Relaxed structures: amorphous Ni73Si22Al5

A learned potential made each cell by melting and quenching, and DFT then relaxed it at 0 K.

A cell of the glass, with its volume free (Al4Ni72Si22), relaxed in r2SCAN:
98
Lattice="10.2393 0 0 0 10.2393 0 0 0 10.2393" pbc="T T T"
Ni 0.079 3.993 0.307
Si 7.778 5.659 0.505
Si 3.897 4.604 0.552
Ni 6.785 9.741 0.592
Si 7.977 1.691 0.769
Ni 0.989 7.971 0.792
Ni 8.643 7.721 0.964
Ni 1.721 5.605 1.094
Ni 3.966 6.746 1.341
Ni 9.165 10.029 1.337
Ni 6.294 7.461 1.447
Ni 0.071 1.822 1.488
Ni 2.812 1.055 1.628
Ni 2.163 3.289 1.644
Ni 8.322 3.736 1.719
Ni 6.016 4.868 1.875
Ni 3.362 8.972 1.948
Ni 9.655 5.799 2.001
Ni 4.712 2.731 2.102
Si 5.042 0.393 2.159
Si 1.092 9.854 2.207
Ni 7.227 0.777 2.681
Si 0.242 3.748 2.681
Si 2.069 7.166 2.665
Si 7.793 8.788 2.699
Ni 3.41 4.905 2.889
Ni 10.032 7.864 3.103
Si 6.821 3.093 3.159
Si 5.17 6.54 3.186
Ni 7.563 6.494 3.315
Ni 1.296 1.469 3.544
Ni 5.662 8.991 3.627
Ni 9.599 10.106 3.746
Ni 9.008 2.19 3.761
Si 3.29 2.667 3.833
Ni 1.1 5.543 3.865
Ni 3.506 0.288 3.955
Ni 8.826 4.592 4.045
Ni 5.341 4.417 4.228
Ni 1.791 8.892 4.189
Ni 5.53 1.516 4.292
Ni 3.198 6.624 4.6
Ni 0.693 3.34 4.897
Ni 7.888 8.331 4.901
Al 7.707 0.454 5.047
Al 9.579 6.633 5.151
Ni 2.952 4.287 5.347
Ni 5.599 6.996 5.259
Si 3.919 8.636 5.27
Ni 7.214 3.035 5.374
Si 0.043 1.202 5.548
Ni 2.326 1.738 5.76
Ni 7.355 5.441 5.796
Ni 9.993 9.077 5.825
Ni 4.74 2.85 6.146
Si 9.138 3.994 6.221
Ni 1.485 7.486 6.179
Si 5.069 5.078 6.332
Ni 0.933 5.156 6.328
Ni 5.951 9.109 6.255
Ni 4.144 0.425 6.404
Si 1.967 9.728 6.472
Ni 6.375 1.176 6.703
Si 7.354 7.428 6.913
Ni 3.188 6.096 7.004
Ni 8.64 1.946 7.085
Ni 8.1 9.641 7.318
Ni 0.737 2.705 7.428
Si 2.986 2.834 7.63
Ni 9.471 7.334 7.612
Ni 0.202 0.317 7.67
Al 6.665 3.431 7.743
Ni 3.753 8.59 7.692
Ni 5.379 6.826 7.793
Ni 9.825 4.59 8.245
Si 1.207 6.303 8.224
Ni 2.614 0.641 8.408
Ni 4.896 1.749 8.36
Ni 4.457 4.37 8.394
Ni 7.634 5.626 8.358
Ni 1.311 8.531 8.431
Si 5.831 9.73 8.437
Ni 7.165 1.247 8.99
Ni 2.05 4.383 9.066
Ni 7.267 7.891 9.171
Ni 3.136 6.663 9.34
Ni 9.518 1.612 9.361
Al 9.331 9.14 9.357
Ni 8.152 3.582 9.571
Si 1.349 2.259 9.772
Ni 5.66 5.838 9.911
Ni 9.913 6.302 9.865
Ni 4.98 8.195 9.887
Si 2.885 8.959 9.946
Ni 3.53 2.535 10.01
Ni 1.043 0.069 10.2
Ni 4.497 0.334 10.225
Ni 5.897 3.238 10.167

A cell of the glass, with its volume free (Al6Ni74Si22), relaxed in r2SCAN:
102
Lattice="10.3658 0 0 0 10.3658 0 0 0 10.3658" pbc="T T T"
Si 5.762 3.058 0.269
Ni 0.565 6.49 0.315
Ni 3.37 3.772 0.442
Ni 4.328 7.83 0.445
Ni 8.534 7.022 0.482
Si 9.515 4.671 0.593
Ni 10.312 2.509 0.705
Ni 1.915 8.335 0.831
Ni 6.178 0.37 1.054
Ni 7.341 4.401 1.147
Ni 7.844 2.013 1.273
Si 7.847 9.022 1.282
Ni 2.191 1.927 1.427
Al 6.305 6.561 1.44
Ni 3.713 10.047 1.523
Ni 1.184 4.421 1.695
Ni 3.226 5.911 1.691
Ni 9.567 0.381 1.816
Si 1.409 10.231 1.942
Ni 4.595 2.082 2.072
Ni 5.106 4.471 2.154
Ni 10.092 8.336 2.18
Ni 5.717 8.844 2.408
Ni 9.474 5.993 2.486
Si 1.236 6.648 2.53
Si 3.543 8.016 2.529
Ni 9.032 3.719 2.781
Si 0.492 2.466 2.964
Al 2.975 3.645 3.064
Al 6.724 2.808 3.201
Ni 7.78 7.624 3.244
Ni 7.547 10.265 3.164
Ni 7.094 5.201 3.362
Si 5.243 0.444 3.456
Ni 5.205 6.843 3.532
Ni 2.975 0.855 3.567
Ni 1.739 8.801 3.707
Ni 0.492 0.436 4.036
Ni 8.833 1.664 4.038
Ni 0.897 4.788 4.129
Ni 2.823 6.491 4.101
Si 9.391 9.082 4.131
Si 5.029 4.876 4.431
Ni 4.643 2.635 4.551
Ni 0.268 7.128 4.563
Ni 3.997 8.761 4.641
Si 8.798 5.608 4.704
Ni 1.644 2.455 4.934
Al 6.465 8.809 4.955
Ni 6.712 1.254 5.059
Ni 9.695 3.479 5.261
Ni 2.974 4.414 5.374
Ni 6.597 6.297 5.421
Ni 7.254 3.717 5.504
Si 2.242 10.332 5.497
Ni 4.472 0.481 5.66
Ni 8.627 7.701 5.831
Ni 8.444 10.176 5.778
Ni 4.269 6.661 6.118
Ni 0.319 9.181 6.124
Si 1.955 6.241 6.177
Al 10.301 1.359 6.271
Ni 5.027 4.198 6.529
Ni 10.191 5.728 6.489
Al 3.207 2.458 6.722
Si 5.769 2.074 6.917
Ni 2.49 8.412 6.857
Si 4.676 8.927 6.932
Ni 1.156 3.764 7.073
Ni 8.092 1.811 7.156
Ni 7.957 5.733 7.159
Ni 6.509 10.253 7.234
Ni 6.706 7.869 7.305
Si 9.136 3.757 7.416
Ni 1.768 0.551 7.658
Ni 3.162 5.037 7.896
Si 5.73 5.837 7.879
Ni 4.251 0.653 8.018
Ni 9.456 10.199 8.022
Ni 6.781 3.74 8.064
Ni 1.271 6.692 8.299
Ni 9.16 7.671 8.286
Ni 4.148 7.335 8.484
Si 0.887 8.89 8.519
Ni 0.047 2.153 8.579
Ni 4.489 3.112 8.686
Ni 9.693 5.377 8.835
Ni 6.554 1.451 9.208
Si 2.27 2.232 9.314
Ni 3.015 9.417 9.303
Ni 7.577 9.52 9.367
Ni 7.445 5.491 9.462
Ni 8.442 3.182 9.589
Ni 1.268 4.257 9.585
Ni 6.385 7.549 9.646
Si 5.291 9.639 9.595
Si 8.961 0.923 9.944
Si 2.785 6.05 9.904
Ni 1.038 0.375 10.1
Ni 5.049 5.363 10.059
Ni 4.147 1.31 10.263
Ni 9.804 8.98 10.276

A cell of the glass, with its volume free (Al4Ni72Si22), relaxed in r2SCAN:
98
Lattice="10.216 0 0 0 10.216 0 0 0 10.216" pbc="T T T"
Ni 3.29 4.194 0.204
Si 8.93 1.247 0.395
Ni 3.807 7.745 0.39
Ni 5.298 1.486 0.489
Si 1.506 2.806 0.517
Ni 9.476 9.333 0.624
Ni 7.104 0.019 0.784
Si 5.443 3.719 0.801
Si 3.004 10.183 0.769
Si 9.053 5.053 0.983
Si 2.271 6.272 1.188
Ni 8.11 7.25 1.199
Ni 1.585 8.484 1.486
Ni 7.45 2.746 1.582
Si 5.745 7.292 1.609
Ni 4.949 9.464 1.623
Ni 3.3 2.129 1.868
Ni 9.957 2.585 1.908
Ni 6.791 5.262 1.918
Ni 0.784 0.377 2.231
Ni 1.428 4.329 2.215
Ni 4.196 5.447 2.174
Ni 0.13 6.511 2.168
Ni 8.495 0.697 2.676
Si 9.436 8.726 2.74
Al 5.946 0.935 2.825
Ni 3.578 7.774 2.83
Ni 7.084 8.796 2.9
Ni 5.304 3.343 2.969
Ni 3.028 10.142 3.114
Ni 8.981 4.41 3.166
Si 3.13 3.781 3.592
Ni 8.052 6.61 3.618
Ni 1.493 2.22 3.676
Ni 5.64 6.792 3.776
Ni 1.239 8.339 3.796
Ni 2.3 5.942 3.86
Si 6.754 4.628 4.068
Ni 7.147 2.296 4.239
Si 9.438 2.333 4.166
Si 10.159 6.117 4.284
Ni 10.118 0.199 4.449
Ni 4.126 1.817 4.445
Ni 5.125 9.368 4.363
Ni 4.546 4.983 4.829
Ni 9.299 8.206 4.948
Ni 7.614 10.17 4.944
Ni 0.505 4.142 5.038
Si 3.093 8.337 4.996
Si 6.949 8.029 5.173
Al 2.235 0.743 5.261
Ni 8.311 3.899 5.517
Si 5.761 1.006 5.743
Ni 2.62 3.507 5.842
Ni 1.25 6.956 5.817
Ni 6.876 5.888 5.914
Ni 5.809 3.332 6.076
Ni 4.867 7.368 6.066
Ni 0.395 1.905 6.19
Si 3.059 5.806 6.246
Ni 0.987 9.252 6.271
Ni 9.306 5.919 6.388
Ni 3.984 9.899 6.482
Si 9.154 0.007 6.605
Ni 7.668 1.771 6.819
Ni 3.856 1.971 7.106
Ni 8.411 8.064 7.089
Ni 6.215 9.145 7.132
Ni 2.837 8.002 7.33
Ni 1.229 5.016 7.399
Ni 4.936 5.309 7.423
Ni 9.471 3.646 7.481
Si 7.265 4.261 7.621
Al 2.024 0.45 7.929
Si 0.624 7.162 7.939
Si 3.213 3.992 8.127
Al 5.698 0.989 8.347
Ni 9.643 1.41 8.343
Ni 6.875 6.548 8.265
Ni 1.347 2.804 8.389
Si 4.757 7.483 8.389
Ni 10.124 9.244 8.481
Ni 7.843 10.049 8.669
Ni 5.282 3.356 8.805
Ni 9.16 5.664 8.806
Ni 2.821 6.184 8.957
Ni 4.15 9.639 9.004
Ni 7.415 2.235 9.25
Si 8.389 7.911 9.31
Ni 1.956 8.696 9.4
Ni 3.286 1.821 9.534
Ni 9.485 3.32 9.831
Ni 7.267 4.554 9.855
Ni 6.223 8.362 9.868
Ni 0.974 4.939 9.987
Ni 5.215 5.826 10.022
Ni 0.988 0.73 10.079
Ni 0.23 7.227 10.131

A cell of the glass, with its volume free (Al6Ni74Si22), relaxed in r2SCAN:
102
Lattice="10.3834 0 0 0 10.3834 0 0 0 10.3834" pbc="T T T"
Al 2.809 5.788 0.234
Ni 2.549 9.728 0.243
Ni 8.55 7.942 0.323
Ni 4.278 7.721 0.502
Al 7.019 3.658 0.653
Ni 5.164 5.227 0.894
Ni 6.617 9.429 0.863
Si 2.695 1.868 0.963
Ni 4.946 2.604 1.015
Ni 0.798 3.743 1.005
Si 6.479 7.094 0.999
Ni 10.318 6.16 1.063
Ni 0.511 1.259 1.162
Ni 4.654 0.317 1.542
Ni 7.059 1.522 1.573
Ni 3.113 3.983 1.71
Ni 8.075 5.574 1.711
Ni 1.859 7.515 1.655
Ni 8.799 10.356 1.689
Al 10.288 8.66 1.937
Si 9.199 2.566 1.99
Si 3.353 8.868 2.318
Ni 2.264 0.378 2.582
Ni 3.769 6.292 2.608
Ni 5.41 8.204 2.61
Si 5.138 3.89 2.841
Al 1.52 5.463 2.829
Ni 7.87 7.849 2.798
Ni 9.82 4.449 3.083
Si 6.854 9.927 3.102
Ni 1.327 2.774 3.194
Ni 6.11 5.908 3.207
Ni 3.666 2.126 3.316
Ni 7.438 3.589 3.343
Ni 10.062 6.906 3.497
Al 0.163 0.732 3.567
Ni 5.877 1.683 3.582
Ni 8.252 1.245 3.734
Ni 1.396 8.857 3.887
Ni 4.496 10.125 3.886
Ni 3.155 4.36 4.124
Si 8.156 5.662 4.1
Ni 9.185 9.375 4.204
Ni 3.52 7.939 4.415
Ni 5.974 8.151 4.821
Si 2.527 0.566 4.852
Si 4.411 6.001 4.879
Ni 9.482 2.905 4.953
Ni 5.395 3.728 5.113
Si 1.051 3.991 5.116
Ni 8.331 7.535 5.399
Ni 6.842 10.307 5.368
Si 7.083 2.219 5.453
Ni 2.046 6.075 5.491
Si 0.21 7.821 5.503
Ni 2.82 2.66 5.632
Ni 9.875 5.511 5.599
Ni 4.749 1.271 5.728
Ni 6.439 6.025 5.686
Si 9.078 0.628 5.896
Ni 0.686 10.066 5.937
Si 4.299 9.365 6.033
Ni 7.777 4.233 6.145
Ni 2.293 8.268 6.475
Ni 0.725 2.038 6.667
Ni 4.062 4.78 6.892
Ni 4.721 7.305 6.859
Si 6.899 8.512 6.919
Ni 2.813 0.44 7.155
Ni 8.751 2.389 7.261
Ni 1.715 4.214 7.328
Ni 5.977 2.44 7.411
Ni 7.947 6.461 7.524
Ni 0.418 6.812 7.472
Ni 7.534 0.314 7.66
Si 3.604 2.58 7.695
Si 6.173 5.007 7.712
Ni 9.567 4.606 7.764
Ni 5.263 10.28 7.785
Si 2.611 6.354 7.924
Ni 9.882 0.536 8.129
Ni 9.012 8.556 8.188
Al 1.218 9.333 8.255
Ni 3.464 8.454 8.618
Ni 7.512 3.539 8.777
Si 0.222 2.944 8.889
Ni 4.648 6.199 9.012
Ni 6.348 8.16 9.078
Ni 1.558 1.2 9.266
Ni 5.018 3.728 9.254
Ni 0.954 5.195 9.339
Si 9.417 6.451 9.277
Ni 3.971 1.326 9.501
Ni 2.593 3.434 9.638
Ni 6.401 1.314 9.657
Ni 7.175 5.776 9.723
Si 8.163 10.062 9.736
Ni 1.14 7.581 9.79
Si 4.838 9.714 9.891
Ni 8.897 1.828 10.123
Ni 10.356 9.777 10.197
Ni 9.198 4.319 10.283

A cell of the glass, with its volume free (Al4Ni72Si22), relaxed in r2SCAN:
98
Lattice="10.2369 0 0 0 10.2369 0 0 0 10.2369" pbc="T T T"
Al 5.25 3.337 0.055
Ni 3.572 1.598 0.205
Ni 1.502 2.775 0.263
Si 7.244 6.848 0.341
Ni 9.229 2.834 0.519
Ni 8.379 0.509 0.67
Ni 5.839 0.465 0.819
Si 9.551 5.193 0.755
Ni 0.021 7.37 0.789
Ni 2.517 7.364 0.784
Ni 5.073 7.627 0.787
Ni 1.529 5.157 0.992
Si 4.064 5.687 1.122
Si 0.351 1.138 1.291
Ni 1.846 9.594 1.4
Ni 6.296 5.077 1.513
Si 7.202 2.286 1.585
Ni 3.344 3.657 1.615
Ni 7.144 8.805 1.577
Si 3.909 0.068 2.041
Ni 9.623 9.367 2.242
Ni 8.424 4.179 2.326
Ni 2.281 1.612 2.364
Ni 5.001 2.111 2.45
Ni 8.29 6.689 2.423
Ni 0.727 3.493 2.469
Si 1.185 7.802 2.662
Ni 3.5 8.177 2.813
Ni 9.2 1.91 2.864
Ni 2.691 5.655 2.991
Ni 5.907 7.105 2.969
Ni 0.177 5.815 3.066
Ni 7.425 0.481 3.226
Ni 4.868 4.694 3.452
Ni 5.423 9.52 3.518
Ni 6.834 2.979 3.753
Si 7.055 5.233 3.807
Si 7.7 8.457 3.755
Si 3.161 3.233 3.854
Ni 1.611 9.716 3.931
Si 9.652 0.177 4.298
Ni 3.698 1.029 4.272
Ni 0.954 1.895 4.469
Al 9.31 3.815 4.46
Si 4.273 6.882 4.484
Ni 9.867 8.112 4.46
Ni 1.322 4.303 4.709
Ni 1.976 7.147 4.697
Si 5.976 1.124 4.862
Ni 8.389 1.818 5.326
Ni 8.131 6.507 5.296
Ni 6.122 7.985 5.337
Ni 3.729 8.953 5.336
Ni 3.397 5.086 5.448
Si 0.15 6.051 5.405
Ni 5.013 3.117 5.596
Ni 5.726 5.574 5.705
Ni 7.889 9.732 5.663
Si 2.212 0.564 5.935
Ni 7.42 3.943 5.94
Ni 2.649 2.749 6.116
Ni 1.347 8.873 6.33
Ni 10.155 0.66 6.523
Ni 4.375 0.828 6.608
Ni 0.157 3.026 6.601
Al 2.812 7.124 6.908
Ni 6.587 1.616 6.999
Si 6.074 9.466 7.035
Ni 1.658 4.928 7.149
Ni 9.23 5.04 7.051
Ni 0.146 7.1 7.339
Ni 7.888 7.96 7.443
Si 4.233 4.955 7.53
Ni 5.433 7.202 7.497
Si 7.18 5.762 7.572
Si 8.452 2.728 7.751
Ni 3.922 9.081 7.808
Si 9.91 9.189 7.924
Ni 6.137 3.746 7.971
Ni 4.035 2.622 8.132
Ni 8.022 0.146 8.242
Ni 2.236 0.618 8.264
Si 1.757 2.847 8.27
Si 5.111 0.741 8.888
Ni 10.112 1.571 8.872
Ni 1.784 8.481 8.868
Ni 10.233 4.123 8.991
Ni 8.951 6.367 9.083
Ni 3.653 6.912 9.059
Al 1.267 6.199 9.176
Ni 6.111 8.883 9.261
Ni 5.604 5.672 9.437
Ni 7.117 1.998 9.498
Ni 3.086 4.459 9.464
Ni 7.696 4.418 9.745
Ni 8.468 8.594 9.82
Ni 0.21 9.754 10.003
Ni 3.741 9.393 10.141

A cell of the glass, with its volume free (Al6Ni74Si22), relaxed in r2SCAN:
102
Lattice="10.3691 0 0 0 10.3691 0 0 0 10.3691" pbc="T T T"
Si 3.518 1.145 0.019
Ni 3.973 9.27 0.174
Ni 8.822 3.501 0.296
Ni 1.865 7.935 0.294
Ni 2.752 3.338 0.448
Si 7.618 1.54 0.535
Ni 5.22 2.893 0.778
Si 10.258 9.661 0.915
Ni 1.347 1.411 0.997
Si 0.131 6.533 0.973
Ni 8.282 5.565 1.22
Si 6.366 9.338 1.234
Ni 4.177 5.172 1.315
Ni 6.027 7.143 1.282
Ni 0.65 4.171 1.55
Si 3.68 7.409 1.582
Ni 8.683 8.006 1.695
Ni 9.612 1.939 1.855
Al 2.354 9.78 1.862
Ni 8.191 0.052 2.22
Ni 5.881 0.969 2.168
Ni 3.435 1.709 2.246
Si 6.293 4.896 2.15
Ni 7.317 2.865 2.338
Ni 2.031 6.074 2.391
Ni 0.717 8.105 2.555
Si 2.86 3.945 2.717
Ni 4.574 9.24 2.753
Si 9.238 3.89 2.934
Ni 9.855 5.984 3.076
Ni 0.03 10.307 3.123
Ni 5.063 3.358 3.291
Ni 4.931 6.521 3.319
Al 1.034 2.14 3.443
Ni 6.794 8.655 3.391
Ni 7.407 6.387 3.491
Ni 2.863 7.928 3.797
Ni 2.341 0.228 4.034
Al 4.615 0.857 4.114
Ni 8.99 1.863 4.133
Ni 1.132 4.479 4.104
Ni 9.184 8.111 4.057
Ni 7.467 4.123 4.411
Si 8.234 10.054 4.476
Ni 6.67 1.805 4.635
Ni 3.056 2.649 4.663
Ni 3.599 5.117 4.728
Si 1.059 8.899 4.846
Si 4.962 7.995 4.958
Ni 0.659 6.699 5.063
Si 8.836 6.14 5.28
Ni 0.336 0.651 5.438
Ni 6.135 9.917 5.459
Si 5.32 3.605 5.557
Ni 5.792 5.856 5.593
Ni 7.316 7.763 5.794
Ni 3.631 9.74 5.798
Si 9.09 2.932 6.045
Ni 1.045 3.028 6.032
Ni 2.704 7.543 6.131
Si 1.946 5.242 6.216
Ni 9.663 8.616 6.331
Ni 8.424 0.674 6.405
Ni 4.682 1.53 6.351
Si 2.399 1.263 6.568
Ni 7.725 4.772 6.699
Ni 10.145 4.954 6.768
Ni 3.405 3.524 6.921
Ni 6.895 2.493 6.987
Ni 1.459 9.536 7.122
Ni 4.866 8.294 7.246
Ni 3.74 5.953 7.532
Al 5.973 0.119 7.715
Ni 0.222 1.443 7.683
Ni 5.595 4.393 7.745
Ni 8.83 6.723 7.732
Al 6.318 6.641 7.874
Ni 1.133 6.825 7.904
Ni 7.748 8.873 7.876
Si 9.708 9.904 8.225
Ni 3.651 0.017 8.258
Ni 9.135 3.194 8.254
Ni 1.702 4.413 8.336
Si 2.84 8.248 8.492
Ni 7.873 1.038 8.636
Ni 2.237 2.038 8.733
Ni 4.645 2.332 8.689
Si 7.946 4.907 8.969
Si 3.994 4.499 9.336
Ni 6.802 2.999 9.365
Ni 5.966 8.56 9.446
Ni 10.103 5.393 9.458
Ni 10.069 8.043 9.479
Ni 1.445 10.078 9.538
Ni 4.223 6.887 9.722
Si 0.564 3.148 9.847
Ni 5.729 0.596 10.047
Ni 9.799 1.184 9.969
Al 7.862 7.262 9.956
Ni 6.119 5.258 10.146
Ni 8.173 9.65 10.199
Ni 2.089 5.624 10.283
